Relaxed structures from a DFT study of Ta at the Σ11 (113)[1-10] symmetric tilt grain boundary in fcc Cu

They can include metastable forms and reference structures, such as a clean host or a free molecule. Learned potentials proposed many of the starting structures, and made any amorphous part.

A periodic cell (Cu175Ta), relaxed in r2SCAN with the first 24 atoms held:
176
Lattice="5.0567 -8.3857 0 5.0567 8.3857 0 0 0 24.0057" pbc="T T T"
Cu 5.689 -6.271 0
Cu 1.896 -2.078 0
Cu 4.424 -2.078 0
Cu 6.953 -2.078 0
Cu 3.16 2.115 0
Cu 5.689 2.115 0
Cu 8.217 2.115 0
Cu 4.424 6.308 0
Cu 3.16 -3.997 1.195
Cu 5.689 -3.997 1.195
Cu 1.896 0.196 1.195
Cu 4.425 0.196 1.195
Cu 6.953 0.196 1.195
Cu 9.481 0.196 1.195
Cu 3.16 4.389 1.195
Cu 5.689 4.389 1.195
Cu 3.16 -3.997 22.811
Cu 5.689 -3.997 22.811
Cu 1.896 0.196 22.811
Cu 4.425 0.196 22.811
Cu 6.953 0.196 22.811
Cu 9.481 0.196 22.811
Cu 3.16 4.389 22.811
Cu 5.689 4.389 22.811
Cu 4.427 -5.913 2.199
Cu 3.164 -1.721 2.197
Cu 5.692 -1.721 2.2
Cu 8.219 -1.722 2.198
Cu 1.9 2.473 2.198
Cu 4.428 2.472 2.2
Cu 6.957 2.472 2.2
Cu 5.691 6.663 2.198
Cu 4.431 -3.622 3.323
Cu 6.957 -3.622 3.324
Cu 0.638 0.572 3.319
Cu 3.166 0.57 3.323
Cu 5.694 0.57 3.312
Cu 8.223 0.569 3.324
Cu 4.428 4.763 3.321
Cu 6.96 4.763 3.32
Cu 5.698 -5.532 4.366
Cu 1.906 -1.341 4.36
Cu 4.435 -1.34 4.366
Cu 6.96 -1.341 4.367
Cu 3.167 2.853 4.366
Cu 5.698 2.855 4.363
Cu 8.228 2.854 4.366
Cu 4.433 7.045 4.361
Cu 4.444 0.954 5.449
Cu 3.174 -3.238 5.463
Cu 5.7 -3.242 5.47
Cu 1.908 0.952 5.46
Cu 6.958 0.954 5.452
Cu 9.493 0.952 5.46
Cu 3.17 5.148 5.464
Cu 5.701 5.146 5.458
Cu 4.438 -5.143 6.524
Cu 6.969 -5.143 6.524
Cu 0.647 -0.957 6.51
Cu 3.181 -0.954 6.514
Cu 5.705 -0.955 6.521
Cu 8.229 -0.953 6.517
Cu 4.441 3.241 6.514
Cu 6.966 3.24 6.515
Cu 5.707 -7.04 7.599
Cu 1.917 -2.854 7.609
Cu 4.445 -2.851 7.626
Cu 6.969 -2.85 7.627
Cu 3.192 1.336 7.59
Cu 5.706 1.332 7.612
Cu 8.221 1.338 7.595
Cu 4.441 5.532 7.611
Cu 1.916 -0.573 8.642
Cu 9.504 -0.571 8.645
Cu 3.173 -4.758 8.661
Cu 5.709 -4.762 8.676
Cu 4.444 -0.568 8.671
Cu 6.974 -0.567 8.673
Cu 3.189 3.625 8.66
Cu 5.709 3.608 8.653
Cu 4.425 -6.677 9.745
Cu 1.939 1.707 9.74
Cu 3.172 -2.453 9.787
Cu 5.711 -2.463 9.797
Cu 8.252 -2.452 9.786
Cu 4.455 1.72 9.783
Cu 6.966 1.721 9.786
Cu 5.712 5.876 9.759
Cu 4.429 -4.372 10.798
Cu 6.995 -4.374 10.796
Cu 0.656 -0.283 10.771
Cu 3.169 -0.18 10.809
Cu 5.709 -0.196 10.808
Cu 8.251 -0.18 10.81
Cu 4.46 3.999 10.799
Cu 6.965 4.002 10.8
Ta 5.719 -6.394 12.003
Cu 1.926 -2.136 12.004
Cu 4.448 -2.101 12.004
Cu 6.989 -2.103 12.003
Cu 3.246 2.112 12.002
Cu 5.72 2.068 12.004
Cu 8.193 2.115 12.006
Cu 4.454 6.249 12.002
Cu 4.436 -4.372 13.21
Cu 7.002 -4.375 13.209
Cu 0.664 -0.284 13.234
Cu 3.18 -0.181 13.196
Cu 5.723 -0.196 13.199
Cu 8.263 -0.18 13.197
Cu 4.468 4.001 13.207
Cu 6.972 4.003 13.208
Cu 3.177 -2.453 14.221
Cu 5.718 -2.463 14.21
Cu 8.256 -2.453 14.219
Cu 4.462 1.72 14.221
Cu 6.973 1.722 14.223
Cu 5.715 5.876 14.247
Cu 4.433 -6.677 14.264
Cu 1.946 1.707 14.263
Cu 3.179 -4.759 15.346
Cu 5.716 -4.761 15.331
Cu 4.451 -0.568 15.335
Cu 6.981 -0.566 15.336
Cu 3.194 3.626 15.347
Cu 1.922 -0.572 15.363
Cu 9.509 -0.572 15.362
Cu 5.715 3.609 15.354
Cu 5.712 -7.04 16.406
Cu 1.921 -2.855 16.396
Cu 4.45 -2.851 16.38
Cu 6.974 -2.85 16.38
Cu 3.197 1.337 16.413
Cu 5.712 1.333 16.395
Cu 8.227 1.337 16.414
Cu 4.445 5.532 16.395
Cu 4.442 -5.143 17.483
Cu 6.973 -5.143 17.483
Cu 0.652 -0.957 17.496
Cu 3.184 -0.954 17.491
Cu 5.709 -0.956 17.486
Cu 8.233 -0.954 17.491
Cu 4.446 3.241 17.492
Cu 6.972 3.239 17.492
Cu 3.178 -3.238 18.543
Cu 5.704 -3.242 18.537
Cu 1.911 0.952 18.545
Cu 9.497 0.952 18.546
Cu 3.174 5.148 18.542
Cu 5.705 5.146 18.547
Cu 4.447 0.954 18.555
Cu 6.962 0.954 18.555
Cu 5.7 -5.532 19.64
Cu 1.908 -1.341 19.645
Cu 4.437 -1.341 19.639
Cu 6.964 -1.341 19.64
Cu 3.17 2.853 19.64
Cu 5.701 2.855 19.644
Cu 8.23 2.853 19.64
Cu 4.435 7.044 19.645
Cu 4.432 -3.622 20.683
Cu 6.959 -3.622 20.683
Cu 0.639 0.571 20.686
Cu 3.167 0.569 20.683
Cu 5.695 0.57 20.694
Cu 8.224 0.569 20.683
Cu 4.43 4.763 20.685
Cu 6.963 4.763 20.685
Cu 4.427 -5.914 21.807
Cu 3.165 -1.721 21.808
Cu 5.692 -1.72 21.806
Cu 8.219 -1.721 21.808
Cu 1.9 2.472 21.807
Cu 4.428 2.472 21.806
Cu 6.957 2.471 21.806
Cu 5.692 6.664 21.808

A periodic cell (Cu175Ta), relaxed in r2SCAN with the first 24 atoms held:
176
Lattice="5.0567 -8.3857 0 5.0567 8.3857 0 0 0 24.0057" pbc="T T T"
Cu 5.689 -6.271 0
Cu 1.896 -2.078 0
Cu 4.424 -2.078 0
Cu 6.953 -2.078 0
Cu 3.16 2.115 0
Cu 5.689 2.115 0
Cu 8.217 2.115 0
Cu 4.424 6.308 0
Cu 3.16 -3.997 1.195
Cu 5.689 -3.997 1.195
Cu 1.896 0.196 1.195
Cu 4.425 0.196 1.195
Cu 6.953 0.196 1.195
Cu 9.481 0.196 1.195
Cu 3.16 4.389 1.195
Cu 5.689 4.389 1.195
Cu 3.16 -3.997 22.811
Cu 5.689 -3.997 22.811
Cu 1.896 0.196 22.811
Cu 4.425 0.196 22.811
Cu 6.953 0.196 22.811
Cu 9.481 0.196 22.811
Cu 3.16 4.389 22.811
Cu 5.689 4.389 22.811
Cu 4.429 -5.912 2.198
Cu 3.163 -1.72 2.195
Cu 5.693 -1.72 2.2
Cu 8.22 -1.721 2.2
Cu 1.9 2.474 2.2
Cu 4.426 2.474 2.198
Cu 6.956 2.477 2.198
Cu 5.692 6.666 2.195
Cu 4.432 -3.616 3.322
Cu 6.958 -3.621 3.327
Cu 0.639 0.574 3.32
Cu 3.166 0.574 3.319
Cu 5.701 0.575 3.31
Cu 8.218 0.575 3.311
Cu 4.428 4.77 3.322
Cu 6.958 4.767 3.32
Cu 5.696 -5.524 4.368
Cu 1.906 -1.336 4.358
Cu 4.436 -1.333 4.362
Cu 6.963 -1.335 4.366
Cu 3.171 2.862 4.368
Cu 5.697 2.861 4.361
Cu 8.226 2.86 4.361
Cu 4.432 7.053 4.364
Cu 1.909 0.969 5.449
Cu 4.45 0.957 5.439
Cu 9.481 0.958 5.442
Cu 3.172 -3.229 5.457
Cu 5.703 -3.228 5.47
Cu 6.965 0.957 5.455
Cu 3.171 5.157 5.471
Cu 5.7 5.156 5.459
Cu 4.431 -5.131 6.513
Cu 6.967 -5.134 6.529
Cu 0.656 -0.941 6.508
Cu 3.171 -0.943 6.506
Cu 5.703 -0.939 6.524
Cu 8.235 -0.939 6.526
Cu 6.968 3.24 6.507
Cu 4.448 3.253 6.513
Cu 5.679 -7.042 7.581
Cu 1.913 -2.873 7.606
Cu 4.425 -2.823 7.61
Cu 6.97 -2.825 7.625
Cu 3.203 1.34 7.578
Cu 5.715 1.348 7.61
Cu 8.223 1.35 7.612
Cu 4.459 5.565 7.611
Cu 3.17 -4.761 8.667
Cu 5.682 -4.715 8.655
Cu 1.917 -0.616 8.658
Cu 4.441 -0.563 8.674
Cu 6.971 -0.558 8.676
Cu 9.503 -0.563 8.676
Cu 5.716 3.622 8.667
Cu 3.206 3.672 8.653
Cu 4.395 -6.676 9.804
Cu 3.182 -2.502 9.801
Cu 5.7 -2.456 9.801
Cu 8.247 -2.457 9.802
Ta 1.92 1.729 9.815
Cu 4.5 1.705 9.8
Cu 6.975 1.713 9.801
Cu 5.71 5.884 9.802
Cu 4.451 -4.412 10.818
Cu 0.621 -0.258 10.841
Cu 3.216 -0.26 10.84
Cu 5.725 -0.213 10.828
Cu 8.225 -0.209 10.828
Cu 4.439 3.972 10.816
Cu 6.975 3.971 10.818
Cu 6.971 -4.314 10.851
Cu 4.469 -2.16 12.028
Cu 1.926 -2.148 12.015
Cu 6.983 -2.086 12.037
Cu 5.73 2.056 12.026
Cu 8.24 2.058 12.028
Cu 4.44 6.224 12.027
Cu 5.701 -6.318 12.067
Cu 3.212 2.059 12.065
Cu 4.448 -4.41 13.222
Cu 6.988 -4.394 13.221
Cu 0.665 -0.216 13.224
Cu 3.191 -0.217 13.224
Cu 5.715 -0.207 13.223
Cu 8.254 -0.208 13.223
Cu 4.466 3.974 13.221
Cu 6.984 3.979 13.211
Cu 3.187 -2.487 14.223
Cu 5.718 -2.488 14.228
Cu 8.247 -2.487 14.228
Cu 1.926 1.707 14.236
Cu 6.983 1.705 14.229
Cu 5.719 5.899 14.223
Cu 4.445 -6.681 14.252
Cu 4.464 1.705 14.251
Cu 3.184 -4.773 15.349
Cu 5.714 -4.775 15.347
Cu 4.45 -0.585 15.349
Cu 9.509 -0.585 15.35
Cu 3.189 3.612 15.348
Cu 5.719 3.613 15.35
Cu 1.923 -0.585 15.355
Cu 6.979 -0.584 15.35
Cu 5.711 -7.059 16.395
Cu 1.919 -2.863 16.393
Cu 4.447 -2.864 16.392
Cu 6.975 -2.863 16.394
Cu 3.184 1.328 16.393
Cu 5.717 1.33 16.404
Cu 8.235 1.329 16.404
Cu 4.447 5.522 16.393
Cu 4.444 -5.156 17.49
Cu 6.972 -5.155 17.488
Cu 0.65 -0.964 17.495
Cu 3.18 -0.963 17.494
Cu 5.706 -0.962 17.49
Cu 8.237 -0.962 17.491
Cu 4.444 3.231 17.491
Cu 6.973 3.233 17.494
Cu 3.176 -3.246 18.546
Cu 5.703 -3.247 18.544
Cu 1.911 0.948 18.545
Cu 4.439 0.946 18.545
Cu 9.496 0.945 18.544
Cu 3.176 5.139 18.544
Cu 5.703 5.14 18.546
Cu 6.968 0.945 18.556
Cu 5.7 -5.537 19.642
Cu 1.908 -1.344 19.644
Cu 4.437 -1.346 19.645
Cu 6.963 -1.344 19.641
Cu 3.171 2.849 19.643
Cu 5.7 2.848 19.642
Cu 8.229 2.847 19.642
Cu 4.434 7.039 19.645
Cu 4.431 -3.627 20.685
Cu 6.96 -3.626 20.684
Cu 0.638 0.567 20.684
Cu 3.167 0.567 20.685
Cu 5.693 0.567 20.688
Cu 8.226 0.567 20.688
Cu 4.431 4.759 20.685
Cu 6.96 4.76 20.684
Cu 4.427 -5.914 21.808
Cu 3.164 -1.722 21.808
Cu 5.693 -1.723 21.809
Cu 8.219 -1.723 21.808
Cu 1.899 2.469 21.807
Cu 4.428 2.471 21.808
Cu 6.956 2.47 21.808
Cu 5.691 6.663 21.808

A periodic cell (Cu175Ta), relaxed in r2SCAN with the first 24 atoms held:
176
Lattice="5.0567 -8.3857 0 5.0567 8.3857 0 0 0 24.0057" pbc="T T T"
Cu 5.689 -6.271 0
Cu 1.896 -2.078 0
Cu 4.424 -2.078 0
Cu 6.953 -2.078 0
Cu 3.16 2.115 0
Cu 5.689 2.115 0
Cu 8.217 2.115 0
Cu 4.424 6.308 0
Cu 3.16 -3.997 1.195
Cu 5.689 -3.997 1.195
Cu 1.896 0.196 1.195
Cu 4.425 0.196 1.195
Cu 6.953 0.196 1.195
Cu 9.481 0.196 1.195
Cu 3.16 4.389 1.195
Cu 5.689 4.389 1.195
Cu 3.16 -3.997 22.811
Cu 5.689 -3.997 22.811
Cu 1.896 0.196 22.811
Cu 4.425 0.196 22.811
Cu 6.953 0.196 22.811
Cu 9.481 0.196 22.811
Cu 3.16 4.389 22.811
Cu 5.689 4.389 22.811
Cu 4.428 -5.913 2.2
Cu 3.164 -1.72 2.198
Cu 5.692 -1.719 2.2
Cu 8.219 -1.718 2.2
Cu 1.899 2.475 2.197
Cu 4.426 2.473 2.2
Cu 6.955 2.472 2.189
Cu 5.69 6.667 2.198
Cu 4.431 -3.617 3.321
Cu 6.958 -3.617 3.322
Cu 0.637 0.574 3.319
Cu 3.165 0.574 3.318
Cu 5.695 0.574 3.321
Cu 8.221 0.573 3.322
Cu 4.428 4.768 3.321
Cu 6.958 4.77 3.321
Cu 5.702 2.859 4.35
Cu 5.698 -5.527 4.364
Cu 1.904 -1.333 4.364
Cu 4.434 -1.331 4.365
Cu 6.961 -1.337 4.371
Cu 3.168 2.859 4.364
Cu 8.222 2.859 4.35
Cu 4.431 7.054 4.366
Cu 3.172 -3.23 5.458
Cu 5.698 -3.228 5.466
Cu 1.907 0.961 5.456
Cu 4.438 0.962 5.459
Cu 6.965 0.959 5.462
Cu 9.49 0.963 5.46
Cu 3.171 5.158 5.467
Cu 5.697 5.156 5.459
Cu 4.429 -5.139 6.501
Cu 6.967 -5.127 6.51
Cu 0.645 -0.942 6.516
Cu 3.176 -0.942 6.513
Cu 5.705 -0.941 6.526
Cu 8.229 -0.941 6.527
Cu 4.448 3.245 6.497
Cu 6.968 3.242 6.5
Cu 5.712 -7.03 7.603
Cu 1.912 -2.849 7.599
Cu 4.436 -2.838 7.611
Cu 6.969 -2.838 7.631
Cu 3.173 1.353 7.6
Cu 5.704 1.352 7.619
Cu 8.236 1.353 7.621
Cu 4.445 5.547 7.612
Cu 3.165 -4.754 8.645
Cu 5.69 -4.755 8.647
Cu 3.193 3.627 8.643
Cu 5.719 3.629 8.641
Cu 1.915 -0.58 8.653
Cu 4.43 -0.54 8.659
Cu 6.971 -0.545 8.675
Cu 9.514 -0.537 8.659
Cu 4.455 -6.659 9.798
Cu 3.166 -2.463 9.78
Cu 5.68 -2.427 9.784
Cu 8.266 -2.426 9.782
Cu 1.918 1.684 9.772
Cu 4.436 1.725 9.794
Cu 6.972 1.733 9.794
Cu 5.722 5.921 9.78
Cu 4.381 -4.392 10.786
Cu 0.655 -0.216 10.81
Cu 3.18 -0.216 10.81
Cu 5.703 -0.175 10.813
Cu 8.245 -0.175 10.813
Cu 4.513 3.988 10.778
Cu 6.974 3.995 10.798
Ta 6.977 -4.373 10.903
Cu 5.701 -6.375 12.038
Cu 1.924 -2.138 12.004
Cu 4.46 -2.13 12.004
Cu 3.206 2.012 12.035
Cu 5.725 2.076 12.011
Cu 8.239 2.078 12.011
Cu 4.443 6.255 12.001
Cu 6.978 -2.039 12.052
Cu 4.49 -4.405 13.188
Cu 0.658 -0.24 13.213
Cu 3.191 -0.238 13.213
Cu 5.703 -0.172 13.213
Cu 8.261 -0.173 13.212
Cu 4.418 3.981 13.181
Cu 6.983 3.988 13.19
Cu 6.982 -4.403 13.367
Cu 4.457 -6.671 14.232
Cu 3.187 -2.5 14.214
Cu 5.706 -2.464 14.227
Cu 8.253 -2.464 14.226
Cu 1.924 1.684 14.245
Cu 4.446 1.716 14.231
Cu 6.98 1.724 14.217
Cu 5.714 5.885 14.212
Cu 3.184 -4.77 15.332
Cu 1.92 -0.592 15.347
Cu 4.444 -0.578 15.343
Cu 6.977 -0.571 15.336
Cu 9.511 -0.578 15.343
Cu 5.713 3.616 15.329
Cu 5.691 -4.779 15.394
Cu 3.207 3.606 15.393
Cu 5.708 -7.063 16.402
Cu 1.916 -2.863 16.388
Cu 4.439 -2.856 16.386
Cu 6.973 -2.862 16.389
Cu 3.182 1.323 16.403
Cu 5.71 1.337 16.387
Cu 8.236 1.336 16.387
Cu 4.451 5.53 16.386
Cu 4.429 -5.153 17.501
Cu 6.97 -5.161 17.5
Cu 0.65 -0.963 17.493
Cu 3.177 -0.962 17.492
Cu 5.706 -0.958 17.482
Cu 8.234 -0.958 17.482
Cu 4.455 3.234 17.502
Cu 6.969 3.238 17.484
Cu 3.173 -3.242 18.543
Cu 5.7 -3.245 18.542
Cu 4.441 0.948 18.545
Cu 6.966 0.95 18.539
Cu 9.491 0.947 18.544
Cu 3.175 5.142 18.541
Cu 5.702 5.144 18.544
Cu 1.909 0.942 18.552
Cu 5.697 -5.538 19.643
Cu 1.906 -1.346 19.646
Cu 4.436 -1.344 19.641
Cu 6.963 -1.341 19.637
Cu 3.171 2.849 19.643
Cu 5.704 2.849 19.646
Cu 8.223 2.848 19.645
Cu 4.433 7.042 19.641
Cu 4.43 -3.625 20.685
Cu 6.959 -3.623 20.682
Cu 0.635 0.566 20.686
Cu 3.167 0.567 20.686
Cu 5.696 0.569 20.685
Cu 8.222 0.568 20.684
Cu 4.431 4.761 20.685
Cu 6.959 4.76 20.682
Cu 4.427 -5.915 21.807
Cu 3.163 -1.722 21.808
Cu 5.692 -1.722 21.806
Cu 8.22 -1.722 21.806
Cu 1.899 2.47 21.805
Cu 4.427 2.471 21.807
Cu 6.955 2.47 21.813
Cu 5.691 6.663 21.808

A periodic cell (Cu175Ta), relaxed in r2SCAN with the first 24 atoms held:
176
Lattice="5.0567 -8.3857 0 5.0567 8.3857 0 0 0 24.0057" pbc="T T T"
Cu 5.689 -6.271 0
Cu 1.896 -2.078 0
Cu 4.424 -2.078 0
Cu 6.953 -2.078 0
Cu 3.16 2.115 0
Cu 5.689 2.115 0
Cu 8.217 2.115 0
Cu 4.424 6.308 0
Cu 3.16 -3.997 1.195
Cu 5.689 -3.997 1.195
Cu 1.896 0.196 1.195
Cu 4.425 0.196 1.195
Cu 6.953 0.196 1.195
Cu 9.481 0.196 1.195
Cu 3.16 4.389 1.195
Cu 5.689 4.389 1.195
Cu 3.16 -3.997 22.811
Cu 5.689 -3.997 22.811
Cu 1.896 0.196 22.811
Cu 4.425 0.196 22.811
Cu 6.953 0.196 22.811
Cu 9.481 0.196 22.811
Cu 3.16 4.389 22.811
Cu 5.689 4.389 22.811
Cu 4.424 -5.913 2.188
Cu 3.163 -1.72 2.197
Cu 5.694 -1.717 2.2
Cu 8.22 -1.721 2.204
Cu 1.901 2.473 2.198
Cu 4.427 2.473 2.198
Cu 6.962 2.473 2.187
Cu 5.69 6.669 2.2
Cu 4.431 -3.617 3.318
Cu 6.957 -3.614 3.325
Cu 0.636 0.575 3.322
Cu 3.167 0.572 3.317
Cu 5.698 0.574 3.32
Cu 8.224 0.573 3.323
Cu 4.432 4.772 3.325
Cu 6.958 4.77 3.319
Cu 5.686 -5.53 4.345
Cu 5.712 2.855 4.341
Cu 1.905 -1.333 4.363
Cu 4.435 -1.332 4.361
Cu 6.965 -1.331 4.375
Cu 3.171 2.867 4.354
Cu 8.227 2.854 4.358
Cu 4.432 7.054 4.376
Cu 3.173 -3.241 5.45
Cu 4.434 0.961 5.449
Cu 5.693 -3.226 5.458
Cu 1.916 0.963 5.451
Cu 6.965 0.967 5.469
Cu 9.497 0.967 5.471
Cu 3.172 5.154 5.475
Cu 5.709 5.158 5.459
Cu 4.429 -5.137 6.516
Cu 6.939 -5.147 6.487
Cu 3.176 -0.975 6.511
Cu 0.663 -0.92 6.517
Cu 5.69 -0.922 6.517
Cu 8.233 -0.925 6.53
Cu 4.467 3.234 6.484
Cu 6.977 3.247 6.515
Cu 5.711 -7.038 7.636
Cu 1.924 -2.85 7.617
Cu 4.433 -2.847 7.617
Cu 6.944 -2.804 7.606
Cu 3.18 1.282 7.603
Cu 5.702 1.347 7.633
Cu 8.234 1.351 7.632
Cu 4.47 5.582 7.605
Cu 3.182 -4.768 8.676
Cu 5.658 -4.762 8.683
Cu 1.912 -0.591 8.683
Cu 4.45 -0.592 8.683
Cu 6.973 -0.557 8.685
Cu 9.502 -0.557 8.686
Ta 3.182 3.618 8.706
Cu 5.762 3.617 8.679
Cu 4.44 -6.676 9.82
Cu 3.186 -2.492 9.802
Cu 5.714 -2.489 9.805
Cu 8.24 -2.434 9.848
Cu 1.892 1.665 9.84
Cu 4.477 1.666 9.839
Cu 6.986 1.707 9.819
Cu 5.712 5.895 9.802
Cu 4.428 -4.408 10.83
Cu 0.636 -0.242 10.833
Cu 3.184 -0.232 10.822
Cu 5.732 -0.24 10.833
Cu 8.241 -0.177 10.846
Cu 7.003 3.976 10.828
Cu 6.919 -4.389 10.883
Cu 4.512 3.992 10.879
Cu 5.714 -6.333 12.032
Cu 1.924 -2.136 12.014
Cu 4.455 -2.136 12.016
Cu 6.99 -2.13 12.043
Cu 3.193 2.07 12.02
Cu 5.728 2.051 12.033
Cu 8.249 2.073 12.041
Cu 4.447 6.254 12.041
Cu 4.466 -4.399 13.219
Cu 0.666 -0.212 13.215
Cu 3.19 -0.209 13.211
Cu 5.714 -0.211 13.217
Cu 8.247 -0.21 13.228
Cu 6.975 3.987 13.217
Cu 6.992 -4.407 13.257
Cu 4.449 3.979 13.255
Cu 4.455 -6.678 14.228
Cu 3.188 -2.483 14.221
Cu 5.717 -2.483 14.226
Cu 8.245 -2.481 14.246
Cu 1.926 1.703 14.229
Cu 4.452 1.703 14.23
Cu 6.98 1.708 14.229
Cu 5.716 5.903 14.224
Cu 3.185 -4.771 15.343
Cu 1.922 -0.582 15.347
Cu 4.449 -0.583 15.346
Cu 5.71 -4.778 15.359
Cu 6.974 -0.579 15.351
Cu 9.51 -0.578 15.352
Cu 3.187 3.607 15.366
Cu 5.72 3.609 15.36
Cu 5.71 -7.057 16.397
Cu 1.917 -2.862 16.389
Cu 4.447 -2.863 16.389
Cu 6.971 -2.864 16.398
Cu 3.182 1.327 16.395
Cu 5.709 1.329 16.397
Cu 8.238 1.333 16.392
Cu 4.45 5.522 16.398
Cu 4.439 -5.155 17.494
Cu 6.971 -5.156 17.495
Cu 0.651 -0.962 17.493
Cu 3.179 -0.961 17.488
Cu 5.706 -0.962 17.492
Cu 8.235 -0.961 17.488
Cu 4.444 3.23 17.497
Cu 6.975 3.231 17.495
Cu 3.174 -3.243 18.539
Cu 5.701 -3.247 18.547
Cu 1.911 0.947 18.546
Cu 4.437 0.947 18.546
Cu 6.968 0.947 18.546
Cu 9.494 0.946 18.545
Cu 3.174 5.141 18.546
Cu 5.705 5.14 18.548
Cu 5.699 -5.538 19.641
Cu 1.907 -1.344 19.643
Cu 4.434 -1.345 19.643
Cu 6.963 -1.345 19.642
Cu 3.171 2.848 19.645
Cu 5.7 2.848 19.643
Cu 8.228 2.848 19.648
Cu 4.435 7.041 19.642
Cu 4.429 -3.625 20.685
Cu 6.959 -3.626 20.685
Cu 0.638 0.567 20.685
Cu 3.166 0.567 20.687
Cu 5.694 0.567 20.685
Cu 8.223 0.567 20.686
Cu 4.431 4.76 20.685
Cu 6.962 4.761 20.685
Cu 4.43 -5.915 21.807
Cu 3.164 -1.721 21.809
Cu 5.692 -1.723 21.807
Cu 8.22 -1.723 21.807
Cu 1.898 2.471 21.807
Cu 4.428 2.472 21.809
Cu 6.953 2.471 21.808
Cu 5.692 6.663 21.807
